Relaxed point defects in Ca3Si2As4 (P21/c)

Each is one defect in a periodic cell, named by the atoms that it adds and removes. Nearby atoms may have rearranged, and its site needn't be the most stable one. Unless it was free, the lattice is the bulk crystal's, which may come from another functional.

One interstitial Si atom (As48Ca36Si25, charge -1, atomic moments summing to 0.4 μB), relaxed in r2SCAN:
109
Lattice="-9.8957 0 6.6795 2.0565 0 13.2883 0 17.6821 0" pbc="T T T"
As -0.586 5.325 1.543
As -0.709 1.213 1.621
As -0.688 9.982 1.729
As -0.568 14.132 1.728
Si -2.461 4.573 2.826
Ca 0.489 7.713 3.258
Ca -3.218 14.338 3.308
Ca -3.094 1.03 3.374
Ca -3.136 9.898 3.41
Ca 0.325 16.634 3.368
Si -3.494 6.535 3.544
Si -0.095 13.013 3.828
As -5.681 14.063 4.731
As -5.264 5.519 4.835
As -1.895 3.463 4.868
As -1.97 7.626 4.947
As -5.573 1.14 5.044
As -5.681 9.897 4.958
As -1.962 12.277 5.125
As -2.039 16.443 5.106
Si -3.76 4.24 6.15
Si -0.417 15.37 6.433
Ca -0.81 1.041 6.592
Ca -8.134 1.38 6.622
Ca -7.828 5.603 6.593
Ca -0.549 5.578 6.56
Si -7.695 16.235 6.577
Ca -4.374 7.792 6.679
Ca -8.156 9.835 6.677
Ca -0.867 9.86 6.654
Ca -4.615 12.067 6.712
Ca -4.588 16.624 6.802
Si -4.793 2.294 6.903
Si -6.586 14.335 6.868
Si -8.6 13.214 7.176
Si -1.412 13.407 7.172
As 0.701 3.328 8.142
As -6.536 3.38 8.185
As -3.175 5.373 8.186
As -3.263 1.201 8.291
As 0.417 7.725 8.323
As 0.346 16.566 8.29
As -6.862 7.728 8.365
As -3.263 10.016 8.387
As 0.068 12.126 8.507
As -3.26 14.181 8.451
As -7.252 11.94 8.616
As -7.171 17.111 8.632
Si -5.03 4.625 9.484
Si -1.724 11.113 9.777
Ca -9.125 3.205 9.938
Ca -1.854 3.259 9.894
Ca -2.107 7.758 9.901
Si -9.034 10.978 9.858
Ca -6.021 14.509 9.892
Ca -2.157 16.611 9.956
Ca -5.617 1.182 10.119
Ca -5.743 9.88 10.091
Ca 1.319 14.427 10.079
Si -6.096 6.547 10.212
Si 1.158 6.556 10.182
Si -2.756 13.074 10.495
As -7.869 5.496 11.477
As -0.61 5.537 11.469
As -4.465 3.531 11.556
As -4.563 7.622 11.607
As -0.957 9.897 11.607
As -8.157 1.092 11.726
As -0.925 1.108 11.655
As -8.286 9.82 11.718
As -4.672 12.349 11.724
As -4.563 16.466 11.679
As -8.536 14.365 11.801
As -1.26 14.35 11.829
Si -6.377 4.223 12.812
Si 0.879 4.245 12.781
Si -3.046 15.376 13.098
Ca -3.15 5.597 13.248
Ca -3.481 9.87 13.225
Ca -3.424 1.038 13.259
Ca -6.982 7.73 13.335
Ca 0.303 7.774 13.325
Ca -7.308 12.059 13.357
Ca 0.014 12.052 13.36
Ca -7.017 16.602 13.381
Ca 0.22 16.626 13.371
Si -0.176 2.294 13.508
Si -7.417 2.274 13.568
Si -4.086 13.406 13.784
As -1.931 3.312 14.808
As -5.819 5.343 14.854
As -5.891 9.941 14.941
As -5.878 1.177 14.96
As -2.19 7.737 14.988
As -5.986 14.159 15.039
As -2.296 16.557 14.962
As -2.581 12.073 15.054
Si -7.703 4.617 16.12
Si -4.361 11.018 16.329
Ca -4.476 3.249 16.546
Ca -4.73 7.733 16.545
Ca -8.317 1.085 16.664
Ca -8.323 9.883 16.689
Ca -4.777 16.564 16.717
Si -5.396 12.96 17.007
As -7.143 3.531 18.163
As -7.191 7.631 18.25
As -7.304 16.599 18.349
As -7.215 12.273 18.391

One interstitial As atom (As49Ca36Si24, charge +1), loosely relaxed in r2SCAN:
109
Lattice="-9.8957 0 6.6795 2.0565 0 13.2883 0 17.6821 0" pbc="T T T"
As -0.675 1.18 1.61
As -0.538 5.115 1.572
As -0.736 10.194 1.775
As -0.752 14.241 1.829
Si -2.465 4.503 2.801
Ca 0.46 7.911 3.259
Ca 0.428 16.645 3.31
Ca -3.069 1.029 3.357
Ca -3.159 9.966 3.439
Ca -3.404 14.438 3.438
Si -3.374 6.541 3.46
Si -0.19 13.141 3.881
As -5.136 5.519 4.704
As -1.882 3.456 4.868
As -1.925 7.655 4.919
As -5.566 1.112 5.028
As -5.697 9.936 5.013
As -2.054 12.342 5.149
As -1.98 16.487 5.051
As -5.965 14.38 5.204
Si -3.738 4.22 6.136
Ca -7.33 5.074 6.377
Si -7.73 15.407 6.485
Si -0.458 15.41 6.465
Ca -8.107 1.04 6.605
Ca -0.8 1.056 6.583
Ca -0.542 5.59 6.565
Ca -4.296 7.804 6.598
Ca -0.876 9.922 6.635
Ca -8.216 10.046 6.679
Ca -4.438 16.623 6.746
Ca -4.706 12.108 6.755
Si -4.774 2.261 6.887
As -8.933 7.065 7.187
Si -8.788 13.476 7.228
Si -1.51 13.465 7.187
As 0.718 3.313 8.109
As -3.208 5.361 8.174
As -3.235 1.198 8.282
As -6.523 3.146 8.285
As -6.697 7.819 8.296
As -6.969 16.604 8.327
As 0.3 16.595 8.311
As 0.427 7.766 8.361
As -3.293 10.047 8.366
As -7.274 12.196 8.535
As -0.009 12.179 8.491
As -3.381 14.214 8.468
Si -5.045 4.56 9.479
Si -9.046 11.205 9.832
Si -1.783 11.155 9.774
Ca -1.827 3.26 9.906
Ca -2.131 7.786 9.901
Ca -9.116 3.173 9.969
Ca 1.473 10.06 10.008
Ca -2.19 16.627 9.965
Ca -5.626 0.978 10.067
Ca -5.738 10.012 10.105
Ca -6.019 14.453 10.095
Ca 1.263 14.451 10.06
Si -6.128 6.494 10.195
Si 1.157 6.503 10.166
Si -2.809 13.109 10.514
As -4.475 3.491 11.532
As -7.898 5.529 11.469
As -0.551 5.563 11.524
As -0.902 1.064 11.637
As -4.613 7.651 11.556
As -1.024 9.966 11.623
As -8.151 1.047 11.7
As -8.27 9.974 11.657
As -4.588 16.461 11.728
As -4.669 12.348 11.807
As -1.3 14.385 11.818
As -8.58 14.403 11.87
Si -6.371 4.25 12.783
Si 0.933 4.184 12.764
Si -3.057 15.388 13.126
Ca -3.417 1.046 13.235
Ca -3.145 5.602 13.218
Ca -6.992 7.802 13.341
Ca 0.283 7.962 13.321
Ca -3.503 9.919 13.294
Ca -7.313 12.125 13.417
Ca -0.068 12.156 13.399
Ca -7.054 16.591 13.42
Ca 0.226 16.604 13.375
Si -7.401 2.284 13.513
Si -0.144 2.253 13.48
Si -4.106 13.445 13.862
As -1.926 3.277 14.756
As -5.807 5.369 14.826
As -5.889 1.186 14.917
As -2.141 7.774 14.954
As -5.905 10.04 15.04
As -2.303 16.589 14.964
As -5.973 14.207 15.139
As -2.617 12.153 15.169
Si -7.667 4.577 16.094
Ca -4.435 3.211 16.455
Ca -4.624 7.78 16.513
Si -4.391 11.141 16.453
Ca -4.794 16.637 16.628
Ca -8.302 1.017 16.651
Si -5.414 13.104 17.185
As -7.129 3.424 18.115
As -7.113 7.791 18.056
As -7.202 16.483 18.36
As -7.302 12.378 18.461

One interstitial As atom (As49Ca36Si24, charge +3), relaxed in r2SCAN:
109
Lattice="-9.8957 0 6.6795 2.0565 0 13.2883 0 17.6821 0" pbc="T T T"
As -0.52 1.488 1.516
As -0.54 5.344 1.486
As -0.651 10.024 1.728
As -0.737 14.087 1.888
Si -2.402 4.602 2.775
Ca -2.982 1.029 3.329
Ca -3.124 9.891 3.416
Ca -3.331 14.402 3.401
Si -3.464 6.546 3.515
Ca 0.421 16.453 3.622
Si -0.185 12.99 3.935
As -1.824 3.484 4.813
As -5.22 5.507 4.799
As -1.946 7.627 4.922
As -5.436 1.118 4.962
As -5.66 9.914 5
As -5.891 14.323 5.124
As -1.992 16.472 5.093
As -2.09 12.307 5.173
Si -3.693 4.26 6.102
Ca -7.847 1.534 6.395
Si -7.612 15.169 6.413
Ca -0.502 5.624 6.536
Si -0.48 15.362 6.536
Ca -0.799 1.09 6.591
Ca -7.786 5.627 6.56
Ca -0.891 9.872 6.632
Ca -4.347 7.78 6.673
Ca -8.149 9.856 6.662
Ca -4.399 16.638 6.687
Ca -4.716 12.038 6.78
Si -4.707 2.309 6.855
Si -1.552 13.416 7.22
Si -8.787 13.334 7.262
As -9.458 17.035 7.538
As -6.485 3.348 8.148
As 0.742 3.332 8.063
As -3.125 5.365 8.15
As -7.084 16.686 8.22
As -3.271 1.164 8.283
As -6.836 7.749 8.344
As 0.44 7.785 8.296
As 0.298 16.6 8.344
As -3.296 10.022 8.381
As -0.042 12.143 8.519
As -3.447 14.19 8.486
As -7.26 12.117 8.561
Si -4.985 4.641 9.449
Si -9.027 11.068 9.843
Si -1.793 11.109 9.798
Ca -1.823 3.265 9.863
Ca -9.376 7.756 9.917
Ca -2.092 7.784 9.893
Ca -2.244 16.588 9.928
Ca -9.015 3.356 9.988
Ca 1.189 14.366 10.045
Ca -5.63 1.135 10.071
Si 1.194 6.586 10.125
Ca -5.735 9.88 10.09
Ca 1.53 9.901 10.052
Si -6.057 6.572 10.186
Ca -6.071 14.374 10.168
Si -2.884 13.041 10.518
As -0.578 5.563 11.399
As -4.444 3.505 11.494
As -7.813 5.562 11.485
As -0.854 1.034 11.597
As -4.536 7.638 11.599
As -1.002 9.932 11.634
As -8.166 1.06 11.66
As -8.269 9.881 11.676
As -4.638 16.491 11.693
As -4.725 12.308 11.841
As -1.375 14.312 11.82
As -8.596 14.279 11.971
Si 0.939 4.326 12.694
Si -6.325 4.246 12.766
Si -3.142 15.376 13.104
Ca -3.423 1.082 13.208
Ca -3.1 5.604 13.199
Si -0.143 2.37 13.318
Ca -6.943 7.793 13.346
Ca 0.312 7.803 13.307
Ca -3.484 9.876 13.301
Ca -0.086 16.413 13.254
Ca -0.06 12.049 13.418
Ca -7.055 16.603 13.444
Si -7.375 2.288 13.49
Ca -7.342 12.024 13.471
Si -4.144 13.427 13.88
As -1.819 3.257 14.758
As -5.76 5.357 14.803
As -5.866 1.196 14.929
As -2.175 7.745 14.972
As -2.332 16.588 14.952
As -5.888 10.027 15.052
As -2.621 12.169 15.175
As -6.019 14.204 15.179
Si -7.662 4.646 16.038
Si -4.362 11.097 16.449
Ca -4.401 3.284 16.473
Ca -8.303 1.137 16.58
Ca -4.706 7.76 16.558
Ca -4.719 16.678 16.595
Si -5.428 13.037 17.167
As -7.113 3.547 18.078
As -7.181 7.638 18.237
As -7.142 16.528 18.435
As -7.303 12.332 18.466

One interstitial As atom (As49Ca36Si24, charge -1), loosely relaxed in r2SCAN:
109
Lattice="-9.8957 0 6.6795 2.0565 0 13.2883 0 17.6821 0" pbc="T T T"
As -0.613 5.286 1.492
As -0.647 1.202 1.612
As -0.722 10.13 1.602
As -0.781 14.35 1.708
Si -2.479 4.582 2.81
Ca 0.305 7.694 2.856
Ca 0.431 16.675 3.298
Ca -3.032 1.054 3.369
Ca -3.13 9.919 3.383
Ca -3.409 14.47 3.408
Si -3.538 6.543 3.521
Si -0.262 13.239 3.763
As -5.274 5.486 4.837
As -1.982 7.652 4.838
As -1.862 3.519 4.865
As -5.627 9.966 5.005
As -1.976 16.498 5.042
As -5.515 1.066 5.067
As -2.062 12.36 5.093
As -5.939 14.406 5.209
Si -3.728 4.263 6.158
Ca -0.402 5.732 6.45
Si -0.451 15.402 6.437
Si -7.723 15.461 6.445
Ca -8.073 1.092 6.614
Ca -0.79 1.084 6.568
Ca -7.798 5.556 6.591
Ca -0.783 9.849 6.584
Ca -8.13 9.912 6.637
Ca -4.331 7.785 6.68
Ca -4.677 12.103 6.768
Ca -4.412 16.606 6.768
Si -4.768 2.308 6.89
Si -8.795 13.53 7.125
Si -1.479 13.431 7.157
As 0.743 3.33 8.095
As -6.538 3.318 8.176
As -3.16 5.38 8.186
As -3.243 1.198 8.275
As -6.835 7.715 8.315
As -6.964 16.609 8.323
As 0.314 16.597 8.281
As 0.496 7.734 8.396
As -3.297 10.04 8.392
As -7.293 12.24 8.396
As 0.009 12.155 8.494
As -3.345 14.205 8.457
Si -5.062 4.671 9.486
Si -9.146 11.361 9.573
Si -1.767 11.14 9.77
Ca -9.113 3.236 9.928
Ca -1.828 3.259 9.859
Ca -2.088 7.777 9.896
Ca -2.179 16.641 9.948
Ca -5.656 1.064 10.011
Ca 1.277 14.464 10.049
Ca 1.548 9.894 10.07
Ca -6.022 14.421 10.072
Si 1.185 6.525 10.222
Ca -5.913 9.809 10.224
Si -6.164 6.597 10.284
Si -2.784 13.101 10.509
As -4.432 3.461 11.483
As -7.795 5.384 11.531
As -0.591 5.482 11.472
As -0.891 1.089 11.63
As -4.504 7.6 11.634
As -0.99 9.964 11.621
As -8.378 10.726 11.622
As -8.149 1.073 11.684
As -4.587 16.477 11.687
As -8.316 8.393 11.786
As -4.657 12.343 11.789
As -8.592 14.413 11.805
As -1.279 14.415 11.789
Si -6.285 4.148 12.802
Si 0.896 4.186 12.758
Si -3.043 15.417 13.095
Ca -3.427 1.074 13.214
Ca -3.131 5.541 13.218
Ca 0.235 7.786 13.242
Ca -3.487 9.9 13.28
Ca -0.056 12.167 13.332
Ca 0.244 16.655 13.341
Ca -7.049 16.601 13.387
Si -7.376 2.247 13.54
Si -0.142 2.256 13.501
Ca -7.249 12.254 13.596
Ca -6.688 7.57 13.713
Si -4.066 13.458 13.825
As -1.905 3.264 14.797
As -5.87 1.137 14.939
As -5.689 5.165 14.933
As -2.284 16.627 14.932
As -2.224 7.74 14.954
As -5.863 10.07 15.083
As -2.572 12.174 15.141
As -5.884 14.299 15.154
Si -7.66 4.569 16.144
Si -4.332 11.17 16.454
Ca -8.284 1.059 16.647
Ca -4.427 3.161 16.603
Ca -4.754 16.679 16.636
Ca -4.666 7.777 16.664
Si -5.371 13.128 17.176
As -7.116 3.447 18.184
As -7.173 7.62 18.304
As -7.184 16.54 18.323
As -7.271 12.363 18.397

One interstitial As atom (As49Ca36Si24, charge +2, atomic moments summing to 0.5 μB), relaxed in r2SCAN:
109
Lattice="-9.8957 0 6.6795 2.0565 0 13.2883 0 17.6821 0" pbc="T T T"
As -0.352 4.828 1.463
As -0.656 1.224 1.606
As -0.719 10.199 1.779
As -0.75 14.248 1.831
Si -2.393 4.553 2.767
Ca 0.438 16.638 3.309
Ca -3.053 1.04 3.353
Si -3.344 6.575 3.446
Ca 0.454 7.987 3.381
Ca -3.162 9.99 3.449
Ca -3.407 14.448 3.437
Si -0.193 13.156 3.887
As -5.096 5.504 4.668
As -1.835 3.479 4.826
As -5.544 1.114 5.014
As -1.942 7.674 4.952
As -5.694 9.932 5.027
As -1.971 16.494 5.044
As -2.057 12.354 5.149
As -5.966 14.383 5.206
Si -3.7 4.225 6.115
Ca -7.367 5.203 6.339
Si -7.728 15.41 6.487
Si -0.452 15.416 6.464
Ca -0.783 1.048 6.579
Ca -8.082 1.053 6.593
Ca -0.541 5.595 6.576
Ca -4.33 7.802 6.609
Ca -0.883 9.949 6.641
Ca -8.198 10.049 6.677
Ca -4.429 16.625 6.739
Ca -4.708 12.126 6.751
Si -4.743 2.268 6.864
Si -8.789 13.478 7.23
Si -1.515 13.476 7.189
As -9.225 6.983 7.362
As 0.722 3.303 8.094
As -6.505 3.198 8.215
As -3.203 5.376 8.163
As -3.218 1.203 8.27
As -6.831 7.697 8.299
As -3.32 10.044 8.346
As -6.964 16.614 8.322
As 0.307 16.593 8.312
As 0.423 7.778 8.361
As -7.27 12.195 8.533
As -0.025 12.178 8.502
As -3.391 14.221 8.466
Si -5.036 4.561 9.463
Si -9.041 11.227 9.838
Si -1.821 11.173 9.755
Ca -1.827 3.259 9.899
Ca -2.147 7.794 9.88
Ca -5.611 0.985 10.036
Ca 1.452 10.039 10.04
Ca -2.191 16.612 9.955
Ca -8.998 3.111 10.051
Si 1.133 6.487 10.145
Ca -5.758 10.009 10.093
Ca -6.026 14.461 10.096
Ca 1.256 14.453 10.074
Si -6.125 6.475 10.226
Si -2.83 13.123 10.516
As -4.477 3.489 11.52
As -7.901 5.536 11.486
As -0.551 5.575 11.542
As -4.613 7.668 11.549
As -0.906 1.039 11.616
As -1.07 9.996 11.608
As -8.111 0.992 11.72
As -8.256 10.016 11.683
As -4.584 16.463 11.722
As -4.688 12.356 11.813
As -1.306 14.379 11.819
As -8.576 14.403 11.876
Si 0.93 4.1 12.639
Si -6.366 4.24 12.782
Si -3.056 15.394 13.124
Ca -3.415 1.044 13.221
Ca -3.161 5.61 13.21
Ca 0.163 8.08 13.285
Ca -3.539 9.935 13.307
Si -0.15 2.223 13.45
Ca -6.987 7.81 13.35
Ca -7.315 12.141 13.449
Ca -0.074 12.171 13.408
Ca -7.028 16.565 13.442
Ca 0.234 16.603 13.376
Si -7.383 2.267 13.517
Si -4.11 13.454 13.868
As -1.872 3.323 14.733
As -5.8 5.37 14.819
As -5.866 1.185 14.919
As -2.171 7.794 14.967
As -2.295 16.6 14.96
As -5.932 10.015 15.102
As -2.628 12.15 15.176
As -5.974 14.207 15.155
Si -7.666 4.574 16.062
Ca -4.401 3.208 16.44
Ca -4.634 7.769 16.543
Si -4.394 11.141 16.473
Ca -8.289 1.003 16.641
Ca -4.784 16.639 16.633
Si -5.416 13.104 17.197
As -7.085 3.421 18.062
As -7.145 7.659 18.171
As -7.198 16.488 18.367
As -7.305 12.369 18.468

Ca in place of one Si atom (As48Ca37Si23, charge +2, atomic moments summing to 1 μB), relaxed in r2SCAN:
108
Lattice="-9.8957 0 6.6795 2.0565 0 13.2883 0 17.6821 0" pbc="T T T"
As -0.534 5.35 1.509
As -0.635 1.222 1.625
As -0.672 10.027 1.725
As -0.752 14.189 1.873
Si -2.417 4.606 2.781
Ca -3.084 1.117 3.316
Ca -3.134 9.903 3.397
Ca -3.395 14.482 3.434
Ca 0.424 16.624 3.358
Si -3.473 6.548 3.5
Si -0.059 13.109 3.918
As -1.861 3.503 4.829
As -5.233 5.533 4.79
As -1.944 7.628 4.912
As -5.57 1.119 5.013
As -5.678 9.908 4.978
As -2.095 16.624 4.971
As -2.061 12.256 5.105
As -6.008 14.45 5.15
Si -3.725 4.261 6.11
Ca -0.503 5.58 6.537
Ca -0.689 9.673 6.526
Si -7.758 15.427 6.493
Ca -8.085 1.105 6.621
Ca -0.804 1.08 6.576
Ca -7.784 5.608 6.585
Ca -4.364 7.767 6.609
Ca -8.194 9.876 6.632
Ca -5.01 12.158 6.65
Ca -0.811 14.807 6.745
Ca -4.458 16.638 6.715
Si -4.778 2.311 6.848
Si -8.803 13.462 7.213
Si -2.084 12.25 7.47
As -6.534 3.331 8.144
As 0.746 3.336 8.117
As -3.159 5.383 8.154
As -3.274 1.197 8.259
As 0.486 7.731 8.312
As -6.8 7.8 8.313
As -3.134 10.265 8.309
As -6.964 16.607 8.327
As -3.319 14.084 8.441
As 0.345 16.747 8.428
As -7.309 12.134 8.493
As 0.049 12.11 8.462
Si -5.027 4.618 9.437
Si -9.051 11.11 9.802
Ca -9.11 3.269 9.925
Ca -1.832 3.253 9.877
Ca -1.996 7.737 9.887
Ca -9.346 7.752 9.891
Ca -5.67 1.064 10.012
Ca -5.736 9.982 10.024
Si -1.62 11.197 9.988
Ca -2.133 16.69 9.988
Si -6.056 6.584 10.149
Ca -5.992 14.397 10.056
Ca 1.289 14.519 10.057
Si 1.227 6.539 10.167
Si -2.765 13.137 10.598
As -0.555 5.533 11.436
As -7.821 5.571 11.447
As -4.471 3.51 11.483
As -4.497 7.723 11.485
As -8.19 9.914 11.603
As -8.168 1.101 11.677
As -0.88 1.101 11.676
As -0.945 9.882 11.701
As -4.576 16.488 11.678
As -4.62 12.323 11.813
As -8.41 14.359 11.774
As -1.271 14.426 11.861
Si 0.957 4.254 12.746
Si -6.348 4.257 12.759
Si -3.071 15.432 13.122
Ca -3.425 1.102 13.211
Ca -3.141 5.623 13.177
Ca 0.346 7.748 13.349
Ca -6.906 7.801 13.299
Ca -3.478 9.9 13.312
Ca -7.268 12.112 13.347
Ca -0.026 12.112 13.433
Ca -7.106 16.598 13.395
Ca 0.244 16.639 13.417
Si -7.396 2.307 13.505
Si -0.091 2.305 13.493
Si -4.09 13.463 13.861
As -1.865 3.351 14.738
As -5.771 5.368 14.802
As -5.867 1.219 14.897
As -2.183 7.756 14.96
As -5.888 10.056 15.023
As -2.313 16.637 14.951
As -5.986 14.201 15.113
As -2.6 12.178 15.177
Si -7.633 4.602 16.093
Si -4.376 11.15 16.437
Ca -4.449 3.275 16.514
Ca -4.72 7.763 16.534
Ca -4.83 16.674 16.589
Ca -8.258 1.115 16.705
Ca -8.32 9.891 16.721
Si -5.437 13.104 17.163
As -7.054 3.52 18.156
As -7.165 7.638 18.25
As -7.315 12.355 18.441
As -7.212 16.534 18.386

Ca in place of one Si atom (As48Ca37Si23, charge -2), relaxed in r2SCAN:
108
Lattice="-9.8957 0 6.6795 2.0565 0 13.2883 0 17.6821 0" pbc="T T T"
As -0.571 5.355 1.517
As -0.858 14.421 1.54
As -0.623 1.225 1.587
As -0.704 9.868 1.635
Si -2.438 4.602 2.807
Ca -3.01 1.017 3.341
Ca 0.504 16.672 3.281
Ca -3.113 9.939 3.423
Ca -3.444 14.406 3.408
Si -3.483 6.561 3.528
Ca -0.262 13.317 4.037
As -5.244 5.545 4.83
As -1.869 3.486 4.852
As -1.958 7.636 4.937
As -5.505 1.098 5.003
As -5.706 9.89 4.994
As -1.884 16.413 5.025
As -5.951 14.383 5.218
As -2.468 12.226 5.314
Si -3.741 4.255 6.131
Si -7.737 15.394 6.464
Si -0.315 15.362 6.478
Ca -0.774 1.031 6.568
Ca -8.054 1.069 6.569
Ca -7.818 5.599 6.569
Ca -0.53 5.609 6.559
Ca -0.948 9.961 6.605
Ca -4.359 7.823 6.681
Ca -8.182 9.901 6.694
Ca -4.39 16.587 6.718
Si -4.768 2.293 6.856
Ca -4.827 12.071 6.869
Si -1.555 13.414 7.121
Si -8.854 13.491 7.232
As -6.545 3.311 8.138
As 0.729 3.32 8.115
As -3.243 1.195 8.247
As -3.186 5.372 8.176
As -6.843 7.727 8.34
As 0.409 7.764 8.32
As -6.928 16.619 8.284
As 0.297 16.619 8.354
As -3.329 10.001 8.457
As -0.017 12.158 8.461
As -3.368 14.239 8.482
As -7.371 12.146 8.562
Si -5.054 4.603 9.459
Si -9.15 10.969 9.812
Si -1.773 11.137 9.775
Ca -9.111 3.262 9.903
Ca -1.843 3.262 9.858
Ca -9.38 7.745 9.907
Ca -2.109 7.795 9.925
Ca -5.651 1.037 10.001
Ca 1.538 9.938 10.035
Ca -2.178 16.617 9.982
Si 1.18 6.558 10.148
Ca -5.82 9.911 10.09
Ca -6.039 14.448 10.107
Ca 1.287 14.421 10.053
Si -6.091 6.556 10.201
Si -2.798 13.109 10.497
As -0.589 5.516 11.432
As -4.486 3.481 11.501
As -7.858 5.52 11.477
As -0.883 1.144 11.629
As -4.566 7.621 11.617
As -0.978 9.964 11.627
As -8.135 1.135 11.684
As -8.276 9.815 11.687
As -4.548 16.524 11.72
As -4.663 12.334 11.789
As -1.289 14.345 11.825
As -8.217 14.679 12.058
Si -6.346 4.264 12.787
Si 0.922 4.26 12.756
Si -3.044 15.392 13.108
Ca -3.394 1.084 13.236
Ca -3.144 5.583 13.219
Ca -6.984 7.791 13.346
Ca 0.289 7.766 13.275
Ca -3.483 9.909 13.275
Ca 0.252 16.661 13.284
Ca -7.325 12.126 13.363
Ca 0.018 12.116 13.418
Si -7.381 2.325 13.525
Si -0.109 2.31 13.488
Ca -6.966 16.716 13.495
Si -4.104 13.44 13.843
As -1.876 3.307 14.79
As -5.792 5.369 14.841
As -2.281 16.613 14.943
As -5.838 1.285 14.966
As -2.203 7.743 14.973
As -5.895 10.065 15.011
As -2.601 12.133 15.138
As -5.956 14.189 15.157
Si -7.67 4.604 16.11
Si -4.367 11.122 16.448
Ca -4.739 7.793 16.539
Ca -4.423 3.285 16.565
Ca -4.761 16.629 16.621
Ca -8.276 1.058 16.662
Si -5.377 13.085 17.194
As -7.105 3.493 18.157
As -7.187 7.636 18.224
As -7.159 16.519 18.307
As -7.261 12.33 18.445

Ca in place of one Si atom (As48Ca37Si23, charge +3, atomic moments summing to 0.5 μB), relaxed in r2SCAN:
108
Lattice="-9.8957 0 6.6795 2.0565 0 13.2883 0 17.6821 0" pbc="T T T"
As -0.526 5.339 1.502
As -0.639 1.206 1.627
As -0.672 10.026 1.728
As -0.761 14.183 1.878
Si -2.409 4.606 2.778
Ca -3.091 1.117 3.326
Ca -3.134 9.906 3.4
Ca -3.387 14.49 3.432
Ca 0.427 16.614 3.36
Si -3.47 6.549 3.497
Si -0.064 13.107 3.924
As -1.854 3.503 4.826
As -5.229 5.526 4.785
As -1.942 7.625 4.91
As -5.585 1.113 5.016
As -5.679 9.908 4.978
As -2.094 16.637 4.97
As -2.066 12.262 5.108
As -6.018 14.455 5.15
Si -3.722 4.255 6.104
Ca -0.5 5.583 6.538
Ca -0.689 9.675 6.524
Si -7.763 15.437 6.497
Ca -8.087 1.118 6.625
Ca -0.799 1.078 6.577
Ca -7.78 5.612 6.586
Ca -4.361 7.77 6.608
Ca -8.195 9.88 6.633
Ca -5.01 12.159 6.647
Ca -0.813 14.814 6.744
Ca -4.459 16.625 6.701
Si -4.777 2.298 6.844
Si -8.807 13.467 7.221
Si -2.083 12.252 7.474
As -6.526 3.327 8.142
As 0.752 3.329 8.116
As -3.152 5.373 8.146
As -3.278 1.177 8.256
As 0.486 7.734 8.311
As -6.799 7.804 8.311
As -3.134 10.269 8.309
As -6.955 16.62 8.321
As -3.319 14.087 8.442
As 0.35 16.755 8.432
As -7.312 12.142 8.497
As 0.049 12.118 8.466
Si -5.021 4.621 9.434
Si -9.051 11.109 9.805
Ca -1.84 3.249 9.882
Ca -9.118 3.265 9.935
Ca -1.997 7.741 9.884
Ca -9.344 7.754 9.889
Ca -5.674 1.072 10.018
Ca -5.734 9.983 10.025
Si -1.62 11.197 9.99
Ca -5.983 14.399 10.047
Ca -2.132 16.67 9.982
Si -6.053 6.587 10.145
Ca 1.293 14.522 10.056
Si 1.227 6.541 10.163
Si -2.767 13.137 10.601
As -0.552 5.526 11.432
As -7.817 5.567 11.443
As -4.464 3.513 11.48
As -4.495 7.721 11.484
As -8.189 9.912 11.602
As -8.172 1.089 11.682
As -0.888 1.083 11.679
As -0.945 9.88 11.701
As -4.575 16.505 11.679
As -4.624 12.334 11.818
As -8.408 14.366 11.768
As -1.279 14.429 11.87
Si 0.959 4.249 12.74
Si -6.345 4.254 12.753
Si -3.077 15.44 13.126
Ca -3.429 1.114 13.214
Ca -3.139 5.628 13.177
Ca -6.904 7.805 13.299
Ca -3.48 9.901 13.31
Ca -7.272 12.109 13.344
Ca 0.346 7.749 13.35
Ca -0.029 12.107 13.435
Ca -7.108 16.585 13.396
Ca 0.244 16.618 13.418
Si -7.391 2.299 13.501
Si -0.086 2.29 13.488
Si -4.097 13.47 13.867
As -1.856 3.344 14.736
As -5.766 5.361 14.794
As -5.868 1.21 14.896
As -2.31 16.651 14.945
As -2.184 7.76 14.961
As -5.889 10.06 15.023
As -5.998 14.2 15.116
As -2.605 12.187 15.182
Si -7.628 4.604 16.088
Si -4.378 11.151 16.44
Ca -4.459 3.273 16.522
Ca -4.722 7.767 16.533
Ca -4.829 16.664 16.586
Ca -8.257 1.119 16.709
Ca -8.322 9.894 16.719
Si -5.445 13.104 17.166
As -7.048 3.523 18.153
As -7.166 7.638 18.249
As -7.322 12.365 18.45
As -7.21 16.549 18.39
